Relaxed structures from a DFT study of these cases:
- the reaction [C4H12NSi]* + Ru(tmm)(CO)3 → [C4H12NSi]Ru(tmm)(CO)2* + CO (Ru(tmm)(CO)3 = tricarbonyl(trimethylenemethane)ruthenium) at a full inhibitor layer of bis(dimethylamino)dimethylsilane (bound by SiMe2(NMe2)2 + H* → SiC4H12N* + C2H7N; 0.7 per nm²) on methylated amorphous SiO2 (a model of SiOCH), with 2.8 Si-CH3 and 1.4 OH per nm²
- the reaction Ru(tmm)(CO)3 → Ru(tmm)(CO)2* + CO (Ru(tmm)(CO)3 = tricarbonyl(trimethylenemethane)ruthenium) at a full inhibitor layer of bis(dimethylamino)dimethylsilane (bound by SiMe2(NMe2)2 + H* → SiC4H12N* + C2H7N; 0.7 per nm²) on methylated amorphous SiO2 (a model of SiOCH), with 2.8 Si-CH3 and 1.4 OH per nm²
- the reaction O-H* + Ru(tmm)(CO)3 → O-Ru(CO)3(tmm·H)* (Ru(tmm)(CO)3 = tricarbonyl(trimethylenemethane)ruthenium) at a full inhibitor layer of bis(dimethylamino)dimethylsilane (bound by SiMe2(NMe2)2 + H* → SiC4H12N* + C2H7N; 0.7 per nm²) on methylated amorphous SiO2 (a model of SiOCH), with 2.8 Si-CH3 and 1.4 OH per nm²
- tricarbonyl(trimethylenemethane)ruthenium adsorbed on a full inhibitor layer of bis(dimethylamino)dimethylsilane (bound by SiMe2(NMe2)2 + H* → SiC4H12N* + C2H7N; 0.7 per nm²) on methylated amorphous SiO2 (a model of SiOCH), with 2.8 Si-CH3 and 1.4 OH per nm²

They can include metastable forms and reference structures, such as a clean host or a free molecule. Learned potentials proposed many of the starting structures, and made any amorphous part.

A slab (C15H37NO59RuSi30), relaxed in r2SCAN+rVV10 with the first 34 atoms held:
143
Lattice="12.0481 0 0 -0.1842 12.0409 0 0 0 27.5" pbc="T T F"
H 6.495 8.504 6
H 1.397 2.37 6.221
H 5.891 4.253 6.189
H 11.44 11.547 6.235
O 0.269 11.591 6.618
O 0.771 2.226 6.933
O 8.161 3.645 7.092
H 10.633 4.226 7.212
Si 6.606 3.958 7.436
Si 6.571 8.685 7.449
Si 0.771 0.764 7.654
O 7.192 10.182 7.743
H 2.94 4.14 7.884
Si 9.444 3.98 8.027
O 5.941 2.668 8.148
O 7.549 7.546 8.092
O 5.076 8.57 8.086
O 2.237 0.405 8.21
O 6.488 5.182 8.481
O 9.145 0.083 8.704
O 11.695 0.874 8.784
O 9.067 5.368 8.81
O 3.884 10.753 8.875
O 9.703 2.679 8.951
Si 7.654 6.183 8.968
Si 7.948 10.878 9
Si 3.326 0.06 9.347
Si 10.2 1.178 9.301
Si 4.285 9.267 9.312
O 8.806 9.659 9.647
O 2.968 8.441 9.835
O 6.863 11.426 10.101
O 5.329 9.28 10.562
O 2.308 11.819 10.685
Si 3.016 4.298 9.33
O 3.013 5.893 9.465
O 4.473 1.164 9.662
Si 5.366 2.515 9.669
O 4.384 3.746 9.989
O 1.803 3.596 10.148
O 7.307 6.465 10.516
Si 2.85 7.022 10.578
O 6.536 2.627 10.807
O 10.324 1.088 10.903
Si 9.204 9.485 11.213
O 1.408 6.784 11.288
O 11.731 3.259 11.54
O 10.679 10.037 11.486
O 4.136 7.031 11.581
Si 1.303 3.312 11.665
O 9.022 7.971 11.718
Si 7.094 11.468 11.713
Si 10.466 2.337 11.924
O 9.039 3.159 11.863
Si 4.97 8.399 11.917
Si 7.578 2.414 12.034
Si 7.678 7.093 11.951
Si 2.008 0.295 12.134
O 7.933 0.848 12.061
O 8.176 10.352 12.097
O 1.974 1.928 12.213
O 0.316 11.84 12.339
O 6.41 7.965 12.517
O 1.696 4.568 12.642
O 5.865 11.264 12.743
Si 1.168 6.112 12.753
Si 11.43 10.618 12.792
O 3.976 9.245 12.867
O 8.012 5.967 13.033
O 0.272 9.365 13.292
O 2.743 11.614 13.257
O 10.752 1.827 13.414
O 11.713 6.109 13.371
O 7.071 2.759 13.535
H 9.218 3.884 13.749
O 1.937 7.177 13.728
O 10.4 11.25 13.892
Si 3.353 10.278 13.954
Si 1.137 8.478 14.333
Si 5.968 11.245 14.406
Si 10.318 0.713 14.505
O 9.174 4.28 14.629
Si 8.513 5.776 14.573
H 7.065 9.114 14.716
H 8.281 10.384 14.734
O 8.764 1.009 14.832
O 6.214 0.726 14.927
Si 7.369 1.865 14.906
Si 11.313 6.471 14.945
O 2.273 9.486 14.883
O 4.537 10.699 14.947
O 9.725 6.809 14.956
C 7.275 10.13 15.055
H 3.084 1.569 15.422
H 1.435 2.212 15.376
O 3.568 5.104 15.415
H 6.26 5.445 15.45
O 0.076 7.847 15.381
C 7.117 6.059 15.727
H 6.808 7.106 15.68
O 11.198 0.925 15.813
H 11.377 4.176 15.829
C 2.192 1.768 16.027
H 0.871 5.02 16.066
C 11.832 5.13 16.093
H 7.236 10.142 16.148
C 7.199 2.781 16.484
H 6.273 3.358 16.499
C 3.598 5.534 16.476
N 1.699 0.532 16.615
H 8.034 3.442 16.698
H 2.469 2.516 16.79
H 7.388 5.839 16.76
H 4.384 8.569 16.758
H 11.8 10.017 16.825
H 3.43 11.754 16.886
Si 0.049 0.446 17.104
H 11.554 5.377 17.121
H 1.977 8.218 17.109
H 7.128 2.037 17.282
C 2.516 11.937 17.458
C 11.476 10.743 17.573
H 10.39 10.655 17.669
C 4.555 8.245 17.778
H 2.156 10.971 17.817
C 2.194 7.9 18.118
H 11.882 2.664 18.16
H 5.556 8.391 18.166
H 2.97 0.512 18.332
Ru 3.689 6.227 18.261
C 11.661 1.638 18.464
H -0.137 10.456 18.533
H 10.597 1.587 18.71
C 3.455 8.252 18.691
C 5.313 5.353 18.753
H 1.339 7.77 18.77
C 2.502 4.949 19.041
O 6.293 4.872 19.099
H 0.179 1.439 19.377
O 1.769 4.218 19.529
C 3.72 7.671 19.971
H 4.701 7.803 20.411
H 2.899 7.544 20.666

A slab (C15H37NO59RuSi30), relaxed in r2SCAN+rVV10 with the first 34 atoms held:
143
Lattice="12.0481 0 0 -0.1842 12.0409 0 0 0 27.5" pbc="T T F"
H 6.495 8.504 6
H 1.397 2.37 6.221
H 5.891 4.253 6.189
H 11.44 11.547 6.235
O 0.269 11.591 6.618
O 0.771 2.226 6.933
O 8.161 3.645 7.092
H 10.633 4.226 7.212
Si 6.606 3.958 7.436
Si 6.571 8.685 7.449
Si 0.771 0.764 7.654
O 7.192 10.182 7.743
H 2.94 4.14 7.884
Si 9.444 3.98 8.027
O 5.941 2.668 8.148
O 7.549 7.546 8.092
O 5.076 8.57 8.086
O 2.237 0.405 8.21
O 6.488 5.182 8.481
O 9.145 0.083 8.704
O 11.695 0.874 8.784
O 9.067 5.368 8.81
O 3.884 10.753 8.875
O 9.703 2.679 8.951
Si 7.654 6.183 8.968
Si 7.948 10.878 9
Si 3.326 0.06 9.347
Si 10.2 1.178 9.301
Si 4.285 9.267 9.312
O 8.806 9.659 9.647
O 2.968 8.441 9.835
O 6.863 11.426 10.101
O 5.329 9.28 10.562
O 2.308 11.819 10.685
Si 3.015 4.297 9.329
O 3.013 5.892 9.464
O 4.472 1.164 9.661
Si 5.365 2.515 9.668
O 4.384 3.746 9.989
O 1.804 3.593 10.148
O 7.305 6.464 10.515
Si 2.85 7.022 10.576
O 6.535 2.629 10.805
O 10.324 1.089 10.903
Si 9.2 9.486 11.216
O 1.405 6.785 11.28
O 11.729 3.262 11.536
O 10.673 10.036 11.502
O 4.135 7.03 11.58
Si 1.3 3.309 11.663
O 9.019 7.97 11.717
Si 7.09 11.471 11.715
Si 10.463 2.341 11.92
O 9.036 3.162 11.86
Si 4.97 8.398 11.916
Si 7.576 2.416 12.031
Si 7.677 7.091 11.95
Si 2.004 0.289 12.135
O 7.932 0.851 12.057
O 8.169 10.352 12.099
O 1.967 1.924 12.216
O 0.313 11.831 12.339
O 6.409 7.961 12.517
O 1.695 4.568 12.639
Si 1.161 6.113 12.743
O 5.86 11.274 12.745
Si 11.427 10.615 12.808
O 3.981 9.245 12.869
O 8.011 5.962 13.029
O 0.259 9.359 13.319
O 2.735 11.604 13.258
O 10.75 1.833 13.411
O 11.706 6.112 13.356
O 7.061 2.764 13.53
H 9.217 3.885 13.747
O 1.935 7.169 13.724
O 10.407 11.259 13.91
Si 3.351 10.271 13.957
Si 1.134 8.467 14.348
Si 5.959 11.254 14.409
Si 10.311 0.727 14.506
O 9.16 4.275 14.629
Si 8.508 5.774 14.571
H 7.07 9.129 14.685
O 8.752 1.011 14.818
H 8.275 10.407 14.755
O 6.203 0.737 14.93
Si 7.362 1.871 14.901
Si 11.309 6.45 14.939
O 9.725 6.803 14.948
O 2.277 9.471 14.886
O 4.527 10.711 14.951
C 7.266 10.137 15.054
H 6.234 5.497 15.433
O 0.088 7.812 15.394
H 1.554 2.005 15.573
H 11.489 4.103 15.636
H 3.115 1.177 15.668
C 7.114 6.071 15.723
H 6.842 7.129 15.699
O 11.176 0.969 15.82
C 11.804 5.063 16.045
H 2.87 6.467 16.011
H 7.209 10.118 16.145
C 2.221 1.452 16.238
H 0.84 5.055 16.187
C 7.215 2.784 16.486
H 6.313 3.398 16.505
N 1.558 0.257 16.739
H 8.077 3.408 16.699
H 3.64 4.927 16.655
H 7.367 5.823 16.754
C 3.449 5.986 16.79
H 11.339 9.976 16.833
H 2.537 2.13 17.049
H 11.347 5.177 17.03
H 3.418 8.643 17.026
H 3.163 11.244 17.025
Si 11.937 0.37 17.153
H 7.118 2.033 17.274
C 4.396 6.769 17.519
C 11.072 10.736 17.571
H 9.98 10.791 17.609
C 2.253 11.497 17.576
C 3.998 8.117 17.774
H 1.764 10.562 17.857
H 11.937 2.602 18.197
H 4.617 8.73 18.419
C 11.589 1.61 18.496
H 5.246 5.04 18.518
O -0.013 7.535 18.452
H 11.407 10.383 18.548
H 2.557 12.019 18.498
C 5.021 6.096 18.615
C 1.061 7.165 18.587
H 10.517 1.684 18.7
Ru 2.844 6.534 18.887
H 5.667 6.661 19.276
H 0.045 1.353 19.43
C 2.351 4.776 19.446
O 2.1 3.703 19.753
C 3.005 7.309 20.625
O 3.148 7.792 21.652

A slab (C15H37NO59RuSi30), relaxed in r2SCAN+rVV10 with the first 34 atoms held:
143
Lattice="12.0481 0 0 -0.1842 12.0409 0 0 0 27.5" pbc="T T F"
H 6.495 8.504 6
H 1.397 2.37 6.221
H 5.891 4.253 6.189
H 11.44 11.547 6.235
O 0.269 11.591 6.618
O 0.771 2.226 6.933
O 8.161 3.645 7.092
H 10.633 4.226 7.212
Si 6.606 3.958 7.436
Si 6.571 8.685 7.449
Si 0.771 0.764 7.654
O 7.192 10.182 7.743
H 2.94 4.14 7.884
Si 9.444 3.98 8.027
O 5.941 2.668 8.148
O 7.549 7.546 8.092
O 5.076 8.57 8.086
O 2.237 0.405 8.21
O 6.488 5.182 8.481
O 9.145 0.083 8.704
O 11.695 0.874 8.784
O 9.067 5.368 8.81
O 3.884 10.753 8.875
O 9.703 2.679 8.951
Si 7.654 6.183 8.968
Si 7.948 10.878 9
Si 3.326 0.06 9.347
Si 10.2 1.178 9.301
Si 4.285 9.267 9.312
O 8.806 9.659 9.647
O 2.968 8.441 9.835
O 6.863 11.426 10.101
O 5.329 9.28 10.562
O 2.308 11.819 10.685
Si 3.017 4.3 9.329
O 3.019 5.895 9.461
O 4.473 1.163 9.662
Si 5.366 2.514 9.669
O 4.384 3.745 9.99
O 1.802 3.603 10.148
O 7.309 6.465 10.517
Si 2.851 7.021 10.577
O 6.536 2.627 10.807
O 10.325 1.09 10.904
Si 9.204 9.487 11.214
O 1.408 6.778 11.282
O 11.731 3.26 11.541
O 10.677 10.045 11.487
O 4.136 7.031 11.58
Si 1.303 3.315 11.664
O 9.023 7.973 11.719
Si 7.093 11.469 11.713
Si 10.466 2.338 11.925
O 9.038 3.16 11.865
Si 4.969 8.399 11.916
Si 7.578 2.415 12.034
Si 7.678 7.095 11.952
Si 2.011 0.297 12.134
O 7.933 0.849 12.062
O 8.175 10.353 12.098
O 1.976 1.931 12.209
O 0.319 11.842 12.344
O 6.41 7.965 12.517
O 1.696 4.568 12.645
O 5.864 11.264 12.742
Si 1.168 6.114 12.751
Si 11.428 10.623 12.795
O 3.975 9.247 12.865
O 8.012 5.97 13.035
O 0.265 9.367 13.293
O 2.752 11.62 13.254
O 10.753 1.829 13.416
O 11.714 6.11 13.372
O 7.068 2.76 13.535
H 9.216 3.887 13.748
O 1.936 7.186 13.718
O 10.401 11.256 13.896
Si 3.355 10.282 13.952
Si 1.136 8.481 14.33
Si 5.97 11.243 14.405
Si 10.318 0.72 14.51
O 9.175 4.282 14.629
Si 8.515 5.779 14.574
H 7.073 9.115 14.711
H 8.286 10.389 14.736
O 8.763 1.016 14.836
O 6.212 0.725 14.926
Si 7.365 1.867 14.906
Si 11.314 6.474 14.946
O 2.269 9.494 14.878
O 4.541 10.693 14.946
O 9.727 6.813 14.955
C 7.279 10.13 15.054
H 3.008 1.839 15.218
H 1.311 2.339 15.224
O 3.591 5.273 15.407
O 0.082 7.848 15.382
H 6.272 5.433 15.466
C 7.123 6.059 15.734
H 6.801 7.101 15.679
O 11.191 0.931 15.823
H 11.37 4.183 15.837
C 2.125 1.974 15.853
H 0.868 5.021 16.07
C 11.83 5.136 16.097
H 7.237 10.139 16.146
N 1.761 0.711 16.478
C 7.182 2.78 16.485
H 6.244 3.338 16.504
C 3.618 5.686 16.474
H 2.365 2.758 16.592
H 3.765 0.138 16.718
H 8.004 3.458 16.696
H 7.402 5.85 16.767
H 4.5 8.683 16.801
H -0.046 10.088 16.756
Si 0.147 0.514 17.056
H 11.554 5.388 17.124
H 2.079 8.406 17.104
C 2.844 0.191 17.304
H 7.132 2.034 17.282
C 11.714 10.787 17.542
H 2.429 11.221 17.647
H 10.65 10.638 17.743
C 4.642 8.345 17.821
H 11.875 2.708 18.145
C 2.264 8.071 18.114
H 3.046 0.82 18.187
H 5.639 8.457 18.23
Ru 3.703 6.352 18.267
H 0.21 10.513 18.449
C 11.767 1.666 18.453
H 1.393 7.963 18.748
C 3.525 8.379 18.714
H 10.735 1.522 18.786
C 5.293 5.419 18.765
C 2.461 5.104 19.01
O 6.256 4.901 19.105
H 0.372 1.511 19.316
O 1.69 4.393 19.471
C 3.747 7.782 19.994
H 4.723 7.88 20.454
H 2.91 7.676 20.673

A slab (C8H31NO56Si30), relaxed in r2SCAN+rVV10 with the first 34 atoms held:
126
Lattice="12.0481 0 0 -0.1842 12.0409 0 0 0 27.5" pbc="T T F"
H 6.495 8.504 6
H 1.397 2.37 6.221
H 5.891 4.253 6.189
H 11.44 11.547 6.235
O 0.269 11.591 6.618
O 0.771 2.226 6.933
O 8.161 3.645 7.092
H 10.633 4.226 7.212
Si 6.606 3.958 7.436
Si 6.571 8.685 7.449
Si 0.771 0.764 7.654
O 7.192 10.182 7.743
H 2.94 4.14 7.884
Si 9.444 3.98 8.027
O 5.941 2.668 8.148
O 7.549 7.546 8.092
O 5.076 8.57 8.086
O 2.237 0.405 8.21
O 6.488 5.182 8.481
O 9.145 0.083 8.704
O 11.695 0.874 8.784
O 9.067 5.368 8.81
O 3.884 10.753 8.875
O 9.703 2.679 8.951
Si 7.654 6.183 8.968
Si 7.948 10.878 9
Si 3.326 0.06 9.347
Si 10.2 1.178 9.301
Si 4.285 9.267 9.312
O 8.806 9.659 9.647
O 2.968 8.441 9.835
O 6.863 11.426 10.101
O 5.329 9.28 10.562
O 2.308 11.819 10.685
Si 3.016 4.299 9.33
O 3.013 5.894 9.467
O 4.473 1.164 9.662
Si 5.366 2.514 9.669
O 4.384 3.746 9.99
O 1.803 3.599 10.149
O 7.305 6.463 10.516
Si 2.849 7.023 10.58
O 6.536 2.627 10.809
O 10.324 1.088 10.903
Si 9.203 9.482 11.214
O 1.407 6.788 11.289
O 11.727 3.262 11.537
O 10.68 10.028 11.488
O 4.135 7.032 11.583
Si 1.298 3.314 11.664
O 9.018 7.968 11.72
Si 7.094 11.468 11.713
Si 10.466 2.335 11.924
O 9.039 3.158 11.869
Si 4.966 8.403 11.919
Si 7.578 2.412 12.035
Si 7.673 7.092 11.952
Si 2.006 0.292 12.134
O 7.936 0.848 12.058
O 8.175 10.352 12.097
O 1.967 1.928 12.212
O 0.316 11.831 12.336
O 6.407 7.966 12.517
O 1.685 4.57 12.646
O 5.863 11.27 12.741
Si 1.157 6.118 12.752
Si 11.435 10.607 12.794
O 3.974 9.25 12.868
O 8 5.965 13.036
O 0.275 9.355 13.296
O 2.743 11.616 13.257
O 10.763 1.822 13.412
O 11.697 6.123 13.356
O 7.068 2.756 13.537
H 9.209 3.886 13.743
O 1.931 7.166 13.74
O 10.402 11.242 13.89
Si 3.35 10.279 13.96
Si 1.138 8.474 14.349
Si 5.966 11.246 14.405
Si 10.325 0.707 14.5
O 9.163 4.276 14.626
Si 8.5 5.771 14.576
H 7.069 9.116 14.701
H 8.281 10.389 14.72
O 8.77 1.003 14.82
O 6.218 0.727 14.933
Si 7.378 1.86 14.905
Si 11.301 6.475 14.936
O 2.27 9.489 14.887
O 4.536 10.707 14.946
O 9.711 6.804 14.959
C 7.277 10.13 15.045
H 3.041 1.679 15.187
H 1.357 2.221 15.151
H 6.223 5.483 15.428
O 0.064 7.845 15.385
C 7.101 6.053 15.732
H 6.835 7.112 15.723
O 11.197 0.921 15.814
C 2.158 1.87 15.806
H 11.416 4.16 15.765
H 0.877 5.049 16.061
C 11.834 5.121 16.062
H 7.245 10.136 16.137
N 1.758 0.649 16.49
H 2.411 2.685 16.504
C 7.234 2.762 16.494
H 6.315 3.348 16.535
H 8.082 3.408 16.7
H 3.739 0.02 16.772
H 7.354 5.786 16.759
H -0.131 10.08 16.822
Si 0.136 0.509 17.06
H 11.521 5.335 17.087
C 2.82 0.141 17.349
H 7.174 2.003 17.279
C 11.647 10.807 17.59
H 2.367 11.203 17.749
H 10.577 10.699 17.786
H 11.984 2.742 18.095
H 3.04 0.815 18.194
C 11.787 1.718 18.422
H 0.124 10.537 18.508
H 10.735 1.66 18.713
H 0.342 1.532 19.314

A slab (C15H37NO59RuSi30), relaxed in r2SCAN+rVV10 with the first 34 atoms held:
143
Lattice="12.0481 0 0 -0.1842 12.0409 0 0 0 27.5" pbc="T T F"
H 6.495 8.504 6
H 1.397 2.37 6.221
H 5.891 4.253 6.189
H 11.44 11.547 6.235
O 0.269 11.591 6.618
O 0.771 2.226 6.933
O 8.161 3.645 7.092
H 10.633 4.226 7.212
Si 6.606 3.958 7.436
Si 6.571 8.685 7.449
Si 0.771 0.764 7.654
O 7.192 10.182 7.743
H 2.94 4.14 7.884
Si 9.444 3.98 8.027
O 5.941 2.668 8.148
O 7.549 7.546 8.092
O 5.076 8.57 8.086
O 2.237 0.405 8.21
O 6.488 5.182 8.481
O 9.145 0.083 8.704
O 11.695 0.874 8.784
O 9.067 5.368 8.81
O 3.884 10.753 8.875
O 9.703 2.679 8.951
Si 7.654 6.183 8.968
Si 7.948 10.878 9
Si 3.326 0.06 9.347
Si 10.2 1.178 9.301
Si 4.285 9.267 9.312
O 8.806 9.659 9.647
O 2.968 8.441 9.835
O 6.863 11.426 10.101
O 5.329 9.28 10.562
O 2.308 11.819 10.685
Si 3.023 4.277 9.324
O 3.014 5.873 9.462
O 4.472 1.165 9.665
Si 5.369 2.517 9.664
O 4.393 3.749 9.991
O 1.829 3.515 10.116
O 7.313 6.363 10.549
Si 2.851 7.017 10.556
O 6.55 2.658 10.775
O 10.366 1.091 10.899
O 1.398 6.774 11.238
Si 9.161 9.458 11.218
O 11.766 3.267 11.539
O 10.653 9.935 11.544
Si 1.333 3.26 11.639
O 4.116 7.057 11.575
O 8.979 7.928 11.641
O 9.086 3.202 11.733
Si 7.097 11.519 11.721
Si 10.479 2.366 11.898
Si 4.987 8.396 11.922
O 7.973 0.898 11.981
Si 7.643 2.476 11.956
Si 7.682 7.016 11.982
Si 1.959 0.231 12.128
O 8.136 10.35 12.102
O 1.936 1.865 12.237
O 0.279 11.739 12.305
O 6.413 7.922 12.506
O 1.794 4.529 12.571
Si 1.192 6.047 12.673
Si 11.417 10.528 12.831
O 5.877 11.429 12.796
O 4.077 9.247 12.953
O 8.053 6.033 13.204
O 11.731 5.971 13.256
O 2.642 11.503 13.253
O 10.741 1.832 13.395
O 0.221 9.284 13.428
O 7.172 2.861 13.457
O 4.847 5.332 13.55
O 1.948 7.084 13.689
O 10.406 11.213 13.91
H 10.015 8.199 13.966
H 8.437 8.937 14.025
Si 3.318 10.232 13.996
Si 10.274 0.687 14.435
Si 1.114 8.321 14.386
Si 5.848 11.514 14.458
O 8.688 0.893 14.639
C 5.013 5.756 14.589
C 9.1 8.268 14.556
Si 8.495 6.526 14.742
Si 7.464 1.971 14.81
Si 11.485 6.023 14.901
O 2.288 9.335 14.907
O 6.14 1.019 14.962
H 8.112 10.664 14.986
O 4.419 10.905 14.961
O 9.914 5.787 15.175
H 6.865 9.435 15.187
C 7.096 10.491 15.313
H 1.462 1.833 15.375
H 11.899 3.701 15.436
H 1.382 4.585 15.44
O 0.071 7.516 15.362
H 9.368 8.72 15.511
H 3.049 1.095 15.636
C 0.33 4.64 15.725
O 11.053 0.948 15.811
O 7.388 6.186 15.831
C 2.102 1.356 16.119
C 7.946 3.016 16.241
H 9.039 3.067 16.23
H 7.594 4.046 16.202
H 7.031 10.739 16.377
Ru 5.392 6.066 16.462
H 5.511 9.102 16.549
N 1.462 0.156 16.641
H 11.257 9.881 16.578
C 5.285 4.197 16.819
H 0.28 4.728 16.812
H 2.326 2.096 16.905
C 3.598 6.157 16.914
H 3.09 11.215 17.031
Si 11.841 0.243 17.07
H 7.847 8.636 17.069
H 7.648 2.555 17.185
O 4.989 3.154 17.184
O 2.495 6.265 17.207
C 5.208 8.279 17.174
H 9.89 10.624 17.413
C 10.983 10.577 17.374
H 4.176 8.33 17.499
C 2.157 11.465 17.542
C 7.604 8.049 17.949
H 1.689 10.53 17.855
H 8.28 7.198 18.009
C 6.171 7.625 17.97
H 11.865 2.373 18.313
H 11.322 10.155 18.323
H 2.6 0.002 18.445
C 11.522 1.358 18.529
C 5.825 6.443 18.659
H 10.457 1.413 18.766
H 7.76 8.677 18.834
H 6.623 5.882 19.131
H 4.85 6.334 19.118
H -0.001 1.01 19.423

A slab (C14H37NO58RuSi30), relaxed in r2SCAN+rVV10 with the first 34 atoms held:
141
Lattice="12.0481 0 0 -0.1842 12.0409 0 0 0 27.5" pbc="T T F"
H 6.495 8.504 6
H 1.397 2.37 6.221
H 5.891 4.253 6.189
H 11.44 11.547 6.235
O 0.269 11.591 6.618
O 0.771 2.226 6.933
O 8.161 3.645 7.092
H 10.633 4.226 7.212
Si 6.606 3.958 7.436
Si 6.571 8.685 7.449
Si 0.771 0.764 7.654
O 7.192 10.182 7.743
H 2.94 4.14 7.884
Si 9.444 3.98 8.027
O 5.941 2.668 8.148
O 7.549 7.546 8.092
O 5.076 8.57 8.086
O 2.237 0.405 8.21
O 6.488 5.182 8.481
O 9.145 0.083 8.704
O 11.695 0.874 8.784
O 9.067 5.368 8.81
O 3.884 10.753 8.875
O 9.703 2.679 8.951
Si 7.654 6.183 8.968
Si 7.948 10.878 9
Si 3.326 0.06 9.347
Si 10.2 1.178 9.301
Si 4.285 9.267 9.312
O 8.806 9.659 9.647
O 2.968 8.441 9.835
O 6.863 11.426 10.101
O 5.329 9.28 10.562
O 2.308 11.819 10.685
Si 2.995 4.285 9.334
O 2.902 5.87 9.546
O 4.468 1.173 9.664
Si 5.365 2.524 9.673
O 4.38 3.761 9.984
O 1.796 3.504 10.104
O 7.278 6.462 10.513
Si 2.829 7.044 10.622
O 6.531 2.646 10.82
O 10.338 1.081 10.899
Si 9.203 9.458 11.212
O 1.424 6.885 11.427
O 11.723 3.273 11.54
O 10.703 9.939 11.487
Si 1.293 3.285 11.628
O 4.139 7.042 11.592
O 8.987 7.945 11.714
Si 7.109 11.469 11.713
Si 10.478 2.321 11.929
O 9.059 3.155 11.867
Si 4.957 8.422 11.924
O 7.949 0.854 12.029
Si 7.592 2.416 12.034
Si 7.626 7.098 11.951
Si 1.996 0.276 12.133
O 8.204 10.362 12.091
O 1.933 1.909 12.223
O 0.323 11.763 12.309
O 6.396 8.01 12.52
O 1.745 4.563 12.553
Si 1.221 6.084 12.832
Si 11.47 10.525 12.781
O 5.887 11.278 12.75
O 3.954 9.267 12.862
O 7.861 5.97 13.06
O 0.339 9.277 13.271
O 2.732 11.631 13.27
O 10.807 1.772 13.396
O 11.807 6.014 13.507
O 7.123 2.743 13.55
H 9.247 3.997 13.644
H 3.888 4.276 13.618
O 2.01 7.098 13.887
O 10.451 11.168 13.881
Si 3.361 10.304 13.963
Si 1.172 8.468 14.404
Si 5.99 11.251 14.42
Si 10.375 0.642 14.473
O 9.246 4.377 14.534
Si 8.541 5.853 14.537
C 4.318 4.503 14.586
H 5.392 4.622 14.597
O 9.719 6.981 14.699
H 7.06 9.103 14.69
H 8.289 10.366 14.713
O 8.813 0.924 14.767
H 1.726 3.724 14.795
Si 7.454 1.827 14.9
O 2.294 9.504 14.899
O 4.539 10.752 14.939
O 6.267 0.728 14.958
Si 11.248 6.526 14.99
C 7.285 10.111 15.04
O 0.068 7.868 15.417
C 2.223 4 15.717
O 11.255 0.853 15.788
C 3.645 4.056 15.756
H 6.423 5.736 15.824
Ru 3.148 6.07 15.762
H 11.395 4.262 15.948
C 7.423 6.135 15.957
C 4.389 7.464 16.002
H 1.851 1.253 16.065
H 7.334 7.208 16.123
H 7.251 10.099 16.131
H 3.094 0.029 16.349
C 11.316 5.273 16.345
O 5.128 8.276 16.346
C 7.465 2.744 16.484
H 8.384 3.31 16.619
H 6.611 3.414 16.568
H 1.7 3.746 16.63
H 10.432 9.922 16.742
C 2.218 0.519 16.785
H 10.386 5.323 16.916
H 7.854 5.698 16.86
C 4.125 4.632 16.995
H 0.087 5.454 17.033
H 5.183 4.81 17.131
N 1.002 11.58 17.084
Si 11.617 0.099 17.218
C 2.154 6.767 17.188
H 7.383 2.004 17.284
H 9.244 11.053 17.402
H 2.356 10.026 17.453
C 10.278 10.709 17.485
H 2.563 1.062 17.68
H 3.589 4.387 17.905
C 1.49 10.501 17.926
H 0.725 9.735 18.054
O 1.667 7.096 18.18
H -0.009 2.277 18.298
C 11.392 1.423 18.509
H 10.362 1.79 18.532
H 10.394 10.266 18.477
H 1.806 10.846 18.923
H 11.64 1.057 19.509
